Relaxed structures: Fm-3m Li2Se(111) on R-3m NiBr2(0001)

3 cells of Li2Se(111) on 4 of NiBr2(0001), with [11-2] along [11-20]; the film is strained by −0.1% and −0.1% in the plane and +0.2% along its normal. The learned potential PET-MAD placed the film on the substrate, for up to three pairs of terminations. DFT then relaxed up to 6 Å on each side of the interface, with the rest of the substrate held and the rest of the film rigid, and the same atoms of each slab alone.

The interface (24 Br, 36 Li, 12 Ni and 18 Se atoms), relaxed in r2SCAN+rVV10:
90
Lattice="7.2858 0 0 -3.6429 6.3097 0 0 0 50.4" pbc="T T F"
Br 0 0 6.95
Br 3.643 0 6.95
Br -1.821 3.155 6.95
Br 1.821 3.155 6.95
Ni 1.821 1.052 8.369
Ni 5.464 1.052 8.369
Ni 0 4.206 8.369
Ni 3.643 4.206 8.369
Br 0 2.103 9.788
Br 3.643 2.103 9.788
Br -1.821 5.258 9.788
Br 1.821 5.258 9.788
Br 1.821 1.052 13.021
Br 5.464 1.052 13.021
Br 0 4.206 13.021
Br 3.643 4.206 13.021
Ni 0 2.103 14.44
Ni 3.643 2.103 14.44
Ni -1.821 5.258 14.44
Ni 1.821 5.258 14.44
Br 0 0 15.859
Br 3.643 0 15.859
Br -1.821 3.155 15.859
Br 1.821 3.155 15.859
Br -0.002 2.106 19.093
Br 3.643 2.105 19.093
Br -1.824 5.255 19.097
Br 1.825 5.257 19.095
Ni -0.002 0.005 20.511
Ni 3.645 0 20.503
Ni 1.821 3.153 20.509
Ni 5.465 3.152 20.513
Br 1.81 1.048 21.927
Br 5.463 1.057 21.939
Br 0.008 4.215 21.93
Br 3.647 4.198 21.94
Li 0.172 1.542 24.836
Li 3.81 3.657 24.801
Li 0.167 5.74 24.839
Se 2.606 1.547 25.579
Se -1.052 3.64 25.577
Se 2.596 5.751 25.568
Li 5.024 1.545 26.454
Li 1.387 3.646 26.451
Li -2.26 5.75 26.45
Li 2.595 1.543 28.156
Li -1.052 3.644 28.155
Li 2.593 5.747 28.15
Se 5.022 1.541 29.037
Se 1.378 3.647 29.033
Se -2.265 5.749 29.033
Li 0.164 1.542 29.888
Li 3.807 3.645 29.888
Li 0.164 5.749 29.888
Li 5.021 1.542 31.61
Li 1.378 3.645 31.61
Li -2.265 5.749 31.61
Se 0.164 1.542 32.471
Se 3.807 3.645 32.471
Se 0.164 5.749 32.471
Li 2.592 1.542 33.332
Li -1.051 3.645 33.332
Li 2.592 5.749 33.332
Li 0.164 1.542 35.054
Li 3.807 3.645 35.054
Li 0.164 5.749 35.054
Se 2.592 1.542 35.915
Se -1.051 3.645 35.915
Se 2.592 5.749 35.915
Li 5.021 1.542 36.776
Li 1.378 3.645 36.776
Li -2.265 5.749 36.776
Li 2.592 1.542 38.498
Li -1.051 3.645 38.498
Li 2.592 5.749 38.498
Se 5.018 1.542 39.338
Se 1.375 3.645 39.338
Se -2.268 5.749 39.338
Li 0.161 1.542 40.21
Li 3.803 3.646 40.21
Li 0.161 5.749 40.21
Li 5.022 1.546 41.903
Li 1.38 3.65 41.903
Li -2.263 5.753 41.903
Se 0.162 1.544 42.799
Se 3.805 3.647 42.799
Se 0.162 5.75 42.799
Li 2.59 1.546 43.473
Li -1.053 3.649 43.473
Li 2.59 5.752 43.473

The strained slab of Fm-3m Li2Se(111) alone (36 Li and 18 Se atoms), relaxed in r2SCAN+rVV10:
54
Lattice="7.2858 0 0 -3.6429 6.3097 0 0 0 32" pbc="T T F"
Li 0.165 1.543 6.732
Li 3.807 3.647 6.726
Li 0.164 5.75 6.725
Se 2.594 1.542 7.395
Se -1.05 3.646 7.397
Se 2.594 5.749 7.395
Li 5.021 1.544 8.288
Li 1.381 3.649 8.289
Li -2.263 5.748 8.287
Li 2.594 1.544 9.98
Li -1.049 3.647 9.98
Li 2.593 5.751 9.979
Se 5.019 1.543 10.849
Se 1.377 3.647 10.85
Se -2.266 5.751 10.85
Li 0.162 1.545 11.69
Li 3.805 3.648 11.69
Li 0.162 5.752 11.69
Li 5.019 1.545 13.412
Li 1.376 3.648 13.412
Li -2.267 5.752 13.412
Se 0.162 1.545 14.273
Se 3.805 3.648 14.273
Se 0.162 5.752 14.273
Li 2.591 1.545 15.134
Li -1.052 3.648 15.134
Li 2.591 5.752 15.134
Li 0.162 1.545 16.856
Li 3.805 3.648 16.856
Li 0.162 5.752 16.856
Se 2.591 1.545 17.717
Se -1.052 3.648 17.717
Se 2.591 5.752 17.717
Li 5.019 1.545 18.578
Li 1.376 3.648 18.578
Li -2.267 5.752 18.578
Li 2.591 1.545 20.3
Li -1.052 3.648 20.3
Li 2.591 5.752 20.3
Se 5.016 1.545 21.14
Se 1.374 3.648 21.14
Se -2.269 5.751 21.14
Li 0.159 1.545 22.012
Li 3.802 3.648 22.012
Li 0.159 5.752 22.012
Li 5.021 1.549 23.704
Li 1.378 3.652 23.704
Li -2.265 5.756 23.704
Se 0.16 1.546 24.601
Se 3.803 3.65 24.601
Se 0.16 5.753 24.601
Li 2.588 1.548 25.275
Li -1.055 3.651 25.275
Li 2.588 5.755 25.275
